Relaxed structures from a DFT study of a neutral Sb atom on Si's site in clean Si(001)-2×1, with its top layer of Sb

They can include metastable forms and reference structures, such as a clean host or a free molecule. Learned potentials proposed many of the starting structures, and made any amorphous part.

A slab (H32Sb17Si207), relaxed in r2SCAN+rVV10 with the first 64 atoms held:
256
Lattice="15.3748 0 0 0 15.3748 0 0 0 32.5" pbc="T T F"
H 1.133 1.922 6
H 2.711 1.922 6
H 4.977 1.922 6
H 6.554 1.922 6
H 8.82 1.922 6
H 10.398 1.922 6
H 12.664 1.922 6
H 14.242 1.922 6
H 1.133 5.766 6
H 2.711 5.766 6
H 4.977 5.766 6
H 6.554 5.766 6
H 8.82 5.766 6
H 10.398 5.766 6
H 12.664 5.766 6
H 14.242 5.766 6
H 1.133 9.609 6
H 2.711 9.609 6
H 4.977 9.609 6
H 6.554 9.609 6
H 8.82 9.609 6
H 10.398 9.609 6
H 12.664 9.609 6
H 14.242 9.609 6
H 1.133 13.453 6
H 2.711 13.453 6
H 4.977 13.453 6
H 6.554 13.453 6
H 8.82 13.453 6
H 10.398 13.453 6
H 12.664 13.453 6
H 14.242 13.453 6
Si 0 1.922 6.968
Si 3.844 1.922 6.968
Si 7.687 1.922 6.968
Si 11.531 1.922 6.968
Si 0 5.766 6.968
Si 3.844 5.766 6.968
Si 7.687 5.766 6.968
Si 11.531 5.766 6.968
Si 0 9.609 6.968
Si 3.844 9.609 6.968
Si 7.687 9.609 6.968
Si 11.531 9.609 6.968
Si 0 13.453 6.968
Si 3.844 13.453 6.968
Si 7.687 13.453 6.968
Si 11.531 13.453 6.968
Si 0 0 8.327
Si 3.844 0 8.327
Si 7.687 0 8.327
Si 11.531 0 8.327
Si 0 3.844 8.327
Si 3.844 3.844 8.327
Si 7.687 3.844 8.327
Si 11.531 3.844 8.327
Si 0 7.687 8.327
Si 3.844 7.687 8.327
Si 7.687 7.687 8.327
Si 11.531 7.687 8.327
Si 0 11.531 8.327
Si 3.844 11.531 8.327
Si 7.687 11.531 8.327
Si 11.531 11.531 8.327
Si 1.922 0 9.684
Si 5.765 0.001 9.688
Si 9.61 -0.001 9.683
Si 13.453 0 9.689
Si 1.922 3.842 9.685
Si 5.761 3.828 9.68
Si 9.614 3.827 9.674
Si 13.453 3.841 9.691
Si 1.922 7.688 9.686
Si 5.767 7.688 9.686
Si 9.608 7.687 9.681
Si 13.453 7.687 9.692
Si 1.922 11.534 9.685
Si 5.761 11.548 9.68
Si 9.614 11.547 9.675
Si 13.453 11.532 9.691
Si 1.92 1.921 11.044
Si 9.613 1.916 11.049
Si 1.918 5.765 11.043
Si 5.734 5.752 11.029
Si 9.643 5.752 11.018
Si 1.917 9.611 11.043
Si 5.731 9.624 11.028
Si 9.641 9.622 11.019
Si 1.92 13.455 11.044
Si 9.612 13.458 11.048
Si 5.763 1.917 11.058
Si 13.455 1.92 11.055
Si 13.458 5.764 11.054
Si 13.456 9.609 11.054
Si 5.762 13.459 11.058
Si 13.455 13.454 11.054
Si 7.695 5.604 12.303
Si 7.69 9.772 12.302
Si 0.006 1.921 12.412
Si 3.835 1.918 12.412
Si 7.694 1.903 12.41
Si 11.53 1.916 12.412
Si 0.007 5.764 12.415
Si 3.829 5.757 12.417
Si 11.534 5.755 12.417
Si 0.005 9.612 12.415
Si 3.828 9.619 12.416
Si 11.533 9.616 12.418
Si 0.006 13.454 12.412
Si 3.833 13.457 12.412
Si 7.693 13.473 12.409
Si 11.528 13.456 12.412
Si 0.009 0 13.775
Si 3.832 0 13.778
Si 7.697 0 13.786
Si 11.524 -0.001 13.778
Si 0.011 3.842 13.774
Si 3.828 3.836 13.777
Si 7.699 3.8 13.793
Si 11.53 3.835 13.777
Si 0.01 7.688 13.772
Si 3.789 7.688 13.764
Sb 7.699 7.688 13.786
Si 11.566 7.685 13.766
Si 0.009 11.534 13.774
Si 3.826 11.539 13.777
Si 11.529 11.537 13.777
Si 7.696 11.576 13.793
Si 5.762 0.001 15.121
Si 13.455 -0.001 15.12
Si 5.756 3.837 15.12
Si 13.459 3.84 15.122
Si 13.473 7.687 15.13
Si 5.755 11.539 15.12
Si 13.458 11.533 15.122
Si 1.92 0 15.159
Si 9.614 -0.002 15.16
Si 1.918 3.841 15.162
Si 9.621 3.836 15.161
Si 1.903 7.688 15.17
Si 5.598 7.689 15.244
Si 1.917 11.535 15.162
Si 9.62 11.538 15.16
Si 9.779 7.684 15.287
Si 1.921 1.92 16.531
Si 5.764 1.919 16.478
Si 9.613 1.917 16.535
Si 13.456 1.919 16.474
Si 5.751 5.731 16.511
Si 1.919 5.761 16.533
Si 13.458 5.76 16.476
Si 1.918 9.615 16.533
Si 5.75 9.646 16.512
Si 13.457 9.614 16.476
Si 1.92 13.455 16.531
Si 5.763 13.457 16.479
Si 9.612 13.455 16.535
Si 13.455 13.454 16.475
Si 9.628 5.728 16.57
Si 9.627 9.644 16.569
Si 3.871 1.922 17.866
Si 7.659 1.921 17.863
Si 11.567 1.92 17.866
Si 15.346 1.92 17.865
Si 3.856 5.756 17.887
Si 7.659 5.764 17.877
Si 11.583 5.754 17.887
Si 15.346 5.761 17.869
Si 3.855 9.622 17.887
Si 7.658 9.608 17.876
Si 11.582 9.621 17.887
Si 15.345 9.612 17.869
Si 3.869 13.456 17.866
Si 7.657 13.452 17.863
Si 11.565 13.455 17.866
Si 15.345 13.452 17.865
Si 3.885 0.002 19.228
Si 7.646 -0.001 19.225
Si 11.576 0 19.229
Si 15.333 -0.001 19.226
Si 3.88 3.833 19.24
Si 7.647 3.837 19.232
Si 11.584 3.832 19.241
Si 15.333 3.839 19.23
Si 3.885 7.689 19.233
Si 7.646 7.686 19.234
Si 11.578 7.688 19.233
Si 15.333 7.686 19.225
Si 3.878 11.544 19.24
Si 7.645 11.535 19.232
Si 11.582 11.543 19.241
Si 15.332 11.534 19.23
Si 1.921 0 20.5
Si 9.61 -0.001 20.497
Si 1.917 3.838 20.51
Si 9.613 3.841 20.503
Si 1.919 7.687 20.503
Si 9.613 7.687 20.503
Si 1.916 11.537 20.51
Si 9.611 11.533 20.503
Si 5.767 0 20.669
Si 13.457 0 20.673
Si 5.765 3.842 20.674
Si 13.46 3.837 20.682
Si 5.765 7.688 20.675
Si 13.459 7.687 20.675
Si 5.764 11.533 20.674
Si 13.459 11.536 20.682
Si 1.919 1.916 21.833
Si 9.61 1.918 21.827
Si 1.921 5.765 21.828
Si 9.612 5.764 21.826
Si 1.92 9.609 21.828
Si 9.61 9.61 21.826
Si 1.919 13.458 21.833
Si 9.609 13.455 21.826
Si 5.767 1.92 22.066
Si 13.458 1.916 22.073
Si 5.767 5.765 22.066
Si 13.457 5.765 22.068
Si 5.766 9.611 22.066
Si 13.456 9.61 22.069
Si 5.767 13.455 22.066
Si 13.458 13.458 22.073
Si 0.113 1.918 23.3
Si 3.734 1.917 23.29
Si 7.8 1.922 23.289
Si 11.421 1.916 23.29
Si 0.113 5.766 23.293
Si 3.734 5.765 23.288
Si 7.8 5.766 23.288
Si 11.422 5.764 23.288
Si 0.112 9.611 23.293
Si 3.732 9.607 23.289
Si 7.799 9.611 23.288
Si 11.421 9.606 23.288
Si 0.113 13.46 23.3
Si 3.734 13.455 23.29
Si 7.799 13.455 23.289
Si 11.421 13.455 23.289
Sb 0.449 0.001 24.989
Sb 3.4 -0.001 24.98
Sb 8.127 0.001 24.975
Sb 0.456 3.845 24.978
Sb 3.408 3.842 24.972
Sb 8.141 3.844 24.972
Sb 11.093 3.841 24.971
Sb 0.444 7.688 24.976
Sb 3.394 7.686 24.974
Sb 8.129 7.688 24.971
Sb 11.08 7.685 24.973
Sb 0.454 11.532 24.977
Sb 3.407 11.53 24.972
Sb 8.14 11.532 24.972
Sb 11.092 11.53 24.97
Sb 11.077 15.372 24.977
